Relaxed structures: I41/amd YSi2(001) on F-43m ZnTe(110)

10 cells of YSi2(001) on 6 of ZnTe(110), with [130] along [001]; the film is strained by +3.3% and −2.6% in the plane and −0.1% along its normal. The learned potential PET-MAD placed the film on the substrate, for up to three pairs of terminations. DFT then relaxed up to 6 Å on each side of the interface, with the rest of the substrate held and the rest of the film rigid, and the same atoms of each slab alone.

The interface (80 Si, 54 Te, 40 Y and 54 Zn atoms), relaxed in r2SCAN+rVV10:
228
Lattice="0 12.1707 0 -12.909 0 0 0 0 46.08" pbc="T T F"
Te -10.761 4.4 6.91
Te -6.458 4.4 6.91
Te -2.155 4.4 6.91
Te -10.761 10.485 6.91
Te -6.458 10.485 6.91
Te -2.155 10.485 6.91
Zn -8.611 5.62 7.638
Zn -4.308 5.62 7.638
Zn -0.005 5.62 7.638
Zn -8.611 11.705 7.638
Zn -4.308 11.705 7.638
Zn -0.005 11.705 7.638
Zn -10.759 3.059 9.17
Zn -6.456 3.059 9.17
Zn -2.153 3.059 9.17
Zn -10.759 9.144 9.17
Zn -6.456 9.144 9.17
Zn -2.153 9.144 9.17
Te -8.609 1.528 9.275
Te -4.306 1.528 9.275
Te -0.003 1.528 9.275
Te -8.609 7.613 9.275
Te -4.306 7.613 9.275
Te -0.003 7.613 9.275
Te -10.757 4.547 11.378
Te -6.454 4.547 11.378
Te -2.151 4.547 11.378
Zn -8.605 6.075 11.422
Zn -4.302 6.075 11.422
Zn 0.001 6.075 11.422
Te -10.757 10.633 11.378
Te -6.454 10.633 11.378
Te -2.151 10.633 11.378
Zn -8.605 12.16 11.422
Zn -4.302 12.16 11.422
Zn 0.001 12.16 11.422
Te -8.606 1.521 13.545
Te -4.303 1.521 13.545
Te 0 1.521 13.545
Zn -10.758 3.043 13.545
Zn -6.455 3.043 13.545
Zn -2.151 3.043 13.545
Te -8.606 7.607 13.545
Te -4.303 7.607 13.545
Te 0 7.607 13.545
Zn -10.758 9.128 13.545
Zn -6.455 9.128 13.545
Zn -2.151 9.128 13.545
Zn -8.606 0 15.696
Zn -4.303 0 15.696
Zn 0 0 15.696
Te -10.758 4.564 15.696
Te -6.455 4.564 15.696
Te -2.151 4.564 15.696
Zn -8.606 6.085 15.696
Zn -4.303 6.085 15.696
Zn 0 6.085 15.696
Te -10.758 10.649 15.696
Te -6.455 10.649 15.696
Te -2.151 10.649 15.696
Te -8.606 1.521 17.848
Te -4.303 1.521 17.848
Te 0 1.521 17.848
Zn -10.758 3.043 17.848
Zn -6.455 3.043 17.848
Zn -2.151 3.043 17.848
Te -8.606 7.607 17.848
Te -4.303 7.607 17.848
Te 0 7.607 17.848
Zn -10.758 9.128 17.848
Zn -6.455 9.128 17.848
Zn -2.151 9.128 17.848
Te -6.462 10.706 19.875
Te -2.178 10.682 19.948
Zn -4.309 0.05 20
Te -10.775 4.565 19.964
Te -6.442 4.56 20.027
Zn -8.601 6.03 19.967
Zn -4.286 6.071 20.03
Zn -0.027 6.085 20.046
Te -10.732 10.725 19.952
Zn -0.029 12.167 19.988
Zn -8.576 0.101 20.085
Te -2.148 4.541 20.088
Zn -6.504 8.866 21.711
Zn -10.735 2.857 21.911
Zn -10.708 9.091 21.972
Zn -2.114 9.085 22
Te -0.044 1.515 22.131
Te -4.369 1.615 22.11
Te -8.678 7.475 22.149
Te -12.871 7.627 22.245
Te -4.264 7.594 22.214
Te -8.514 1.558 22.326
Zn -2.176 3.063 22.323
Zn -6.474 3.271 22.349
Te -6.551 10.585 23.696
Zn -4.276 11.93 23.94
Te -2.066 10.566 24.139
Te -10.596 10.769 24.067
Zn -12.874 12.077 24.21
Te -10.917 4.02 24.324
Te -6.334 4.984 24.468
Zn -8.43 0.114 24.8
Te -2.173 3.995 24.849
Zn -8.281 6.779 24.761
Zn -4.628 7.322 24.924
Zn -0.196 7.658 24.948
Si -12.889 5.17 25.376
Si -6.757 8.593 25.38
Si -4.196 0.787 26.01
Si -11.33 9.128 26.116
Si -10.077 5.756 26.203
Si -2.452 7.791 26.192
Si -8.828 1.995 26.345
Si -12.676 0.879 26.415
Si -4.961 2.918 26.474
Si -7.486 10.474 26.603
Y -1.106 10.345 27.226
Y -11.339 3.191 27.399
Y -7.461 4.292 27.405
Y -10.151 11.622 27.401
Y -3.626 5.401 27.461
Y -4.889 9.214 27.546
Y -2.201 2.035 27.558
Y -12.588 6.772 27.639
Y -8.872 8.084 27.569
Y -6.404 0.685 27.773
Si -3.645 11.74 27.96
Si -6.166 6.746 28.402
Si -2.378 7.944 28.524
Si -11.51 9.265 28.505
Si -0.989 4.385 28.567
Si -9.997 5.555 28.555
Si -12.783 0.561 28.67
Si -8.891 1.898 28.663
Si -4.894 3.072 28.758
Si -7.479 10.379 28.907
Si -1.926 12.106 29.685
Si -10.833 1.255 29.812
Si -2.906 3.744 29.828
Si -11.932 4.92 29.787
Si -8.076 6.169 29.757
Si -4.277 7.296 29.761
Si -0.499 8.614 29.769
Si -9.612 9.823 29.801
Si -5.3 11.05 29.767
Si -6.921 2.561 29.854
Y -4.249 1.262 31.037
Y -0.431 2.475 31.006
Y -9.462 3.729 31
Y -5.554 4.927 31.002
Y -1.651 6.129 31.014
Y -10.739 7.359 31.046
Y -12.062 10.969 31.04
Y -8.135 0.04 31.073
Y -6.824 8.542 31.069
Y -2.961 9.742 31.066
Si -1.681 0.031 32.145
Si -10.717 1.248 32.145
Si -6.844 2.465 32.145
Si -2.972 3.682 32.145
Si -12.008 4.899 32.145
Si -8.135 6.116 32.145
Si -4.263 7.333 32.145
Si -0.39 8.55 32.145
Si -9.426 9.767 32.145
Si -5.553 10.985 32.145
Si -6.191 0.643 33.455
Si -2.318 1.86 33.455
Si -11.355 3.077 33.455
Si -7.482 4.294 33.455
Si -3.609 5.511 33.455
Si -12.646 6.729 33.455
Si -8.773 7.946 33.455
Si -4.9 9.163 33.455
Si -1.028 10.38 33.455
Si -10.064 11.597 33.455
Y -12.647 0.642 34.538
Y -8.774 1.859 34.538
Y -4.901 3.076 34.538
Y -1.029 4.293 34.538
Y -10.065 5.511 34.538
Y -6.192 6.728 34.538
Y -2.32 7.945 34.538
Y -11.356 9.162 34.538
Y -7.483 10.379 34.538
Y -3.611 11.596 34.538
Si -6.192 0.641 35.763
Si -2.319 1.858 35.763
Si -11.356 3.075 35.763
Si -7.483 4.292 35.763
Si -3.61 5.509 35.763
Si -12.647 6.726 35.763
Si -8.774 7.943 35.763
Si -4.901 9.16 35.763
Si -1.028 10.377 35.763
Si -10.065 11.594 35.763
Si -8.13 0.034 36.959
Si -4.258 1.251 36.959
Si -0.385 2.468 36.959
Si -9.421 3.685 36.959
Si -5.549 4.902 36.959
Si -1.676 6.119 36.959
Si -10.712 7.336 36.959
Si -6.84 8.553 36.959
Si -2.967 9.77 36.959
Si -12.003 10.988 36.959
Y -1.674 0.03 38.177
Y -10.71 1.247 38.177
Y -6.838 2.464 38.177
Y -2.965 3.681 38.177
Y -12.001 4.898 38.177
Y -8.128 6.115 38.177
Y -4.256 7.332 38.177
Y -0.383 8.55 38.177
Y -9.419 9.767 38.177
Y -5.547 10.984 38.177
Si -8.131 0.029 39.251
Si -4.259 1.246 39.251
Si -0.386 2.463 39.251
Si -9.422 3.68 39.251
Si -5.55 4.897 39.251
Si -1.677 6.114 39.251
Si -10.713 7.331 39.251
Si -6.84 8.548 39.251
Si -2.968 9.765 39.251
Si -12.004 10.982 39.251

The strained slab of I41/amd YSi2(001) alone (80 Si and 40 Y atoms), relaxed in r2SCAN+rVV10:
120
Lattice="0 12.1707 0 -12.909 0 0 0 0 25.92" pbc="T T F"
Si -12.682 0.76 6.523
Si -8.809 1.977 6.523
Si -4.937 3.194 6.523
Si -1.064 4.411 6.523
Si -10.1 5.629 6.523
Si -6.228 6.846 6.523
Si -2.355 8.063 6.523
Si -11.391 9.28 6.523
Si -7.519 10.497 6.523
Si -3.646 11.713 6.523
Y -6.227 0.761 7.618
Y -2.355 1.978 7.617
Y -11.391 3.195 7.617
Y -7.518 4.412 7.617
Y -3.645 5.629 7.617
Y -12.682 6.846 7.617
Y -8.809 8.063 7.617
Y -4.936 9.28 7.618
Y -1.063 10.497 7.618
Y -10.1 11.714 7.618
Si -12.682 0.762 8.801
Si -8.809 1.979 8.801
Si -4.936 3.196 8.801
Si -1.064 4.413 8.801
Si -10.1 5.63 8.801
Si -6.227 6.847 8.801
Si -2.355 8.064 8.801
Si -11.391 9.281 8.801
Si -7.518 10.498 8.801
Si -3.645 11.716 8.801
Si -1.708 0.152 9.993
Si -10.745 1.369 9.993
Si -6.872 2.586 9.993
Si -2.999 3.803 9.993
Si -12.036 5.02 9.993
Si -8.163 6.237 9.993
Si -4.29 7.454 9.993
Si -0.418 8.671 9.993
Si -9.454 9.888 9.993
Si -5.581 11.105 9.993
Y -8.163 0.153 11.209
Y -4.291 1.37 11.209
Y -0.418 2.587 11.209
Y -9.454 3.804 11.209
Y -5.582 5.021 11.209
Y -1.709 6.238 11.209
Y -10.745 7.455 11.209
Y -6.872 8.672 11.209
Y -3 9.889 11.209
Y -12.036 11.106 11.209
Si -1.711 0.153 12.3
Si -10.747 1.37 12.3
Si -6.874 2.587 12.3
Si -3.002 3.804 12.3
Si -12.038 5.021 12.3
Si -8.165 6.238 12.3
Si -4.292 7.455 12.3
Si -0.42 8.672 12.3
Si -9.456 9.889 12.3
Si -5.583 11.106 12.3
Si -6.221 0.765 13.61
Si -2.348 1.982 13.61
Si -11.384 3.199 13.61
Si -7.512 4.416 13.61
Si -3.639 5.633 13.61
Si -12.675 6.851 13.61
Si -8.803 8.068 13.61
Si -4.93 9.285 13.61
Si -1.057 10.502 13.61
Si -10.094 11.719 13.61
Y -12.677 0.764 14.694
Y -8.804 1.981 14.694
Y -4.931 3.198 14.694
Y -1.058 4.415 14.694
Y -10.095 5.632 14.694
Y -6.222 6.849 14.694
Y -2.349 8.067 14.694
Y -11.386 9.284 14.694
Y -7.513 10.501 14.694
Y -3.64 11.718 14.694
Si -6.222 0.763 15.918
Si -2.349 1.98 15.918
Si -11.385 3.197 15.918
Si -7.513 4.414 15.918
Si -3.64 5.631 15.918
Si -12.676 6.848 15.918
Si -8.804 8.065 15.918
Si -4.931 9.282 15.918
Si -1.058 10.499 15.918
Si -10.095 11.716 15.918
Si -8.16 0.156 17.114
Si -4.287 1.373 17.114
Si -0.415 2.59 17.114
Si -9.451 3.807 17.114
Si -5.578 5.024 17.114
Si -1.706 6.241 17.114
Si -10.742 7.458 17.114
Si -6.869 8.675 17.114
Si -2.997 9.892 17.114
Si -12.033 11.109 17.114
Y -1.704 0.152 18.332
Y -10.74 1.369 18.332
Y -6.867 2.586 18.332
Y -2.995 3.803 18.332
Y -12.031 5.02 18.332
Y -8.158 6.237 18.332
Y -4.285 7.454 18.332
Y -0.413 8.671 18.332
Y -9.449 9.889 18.332
Y -5.576 11.106 18.332
Si -8.161 0.15 19.406
Si -4.288 1.368 19.406
Si -0.416 2.585 19.406
Si -9.452 3.802 19.406
Si -5.579 5.019 19.406
Si -1.707 6.236 19.406
Si -10.743 7.453 19.406
Si -6.87 8.67 19.406
Si -2.998 9.887 19.406
Si -12.034 11.104 19.406
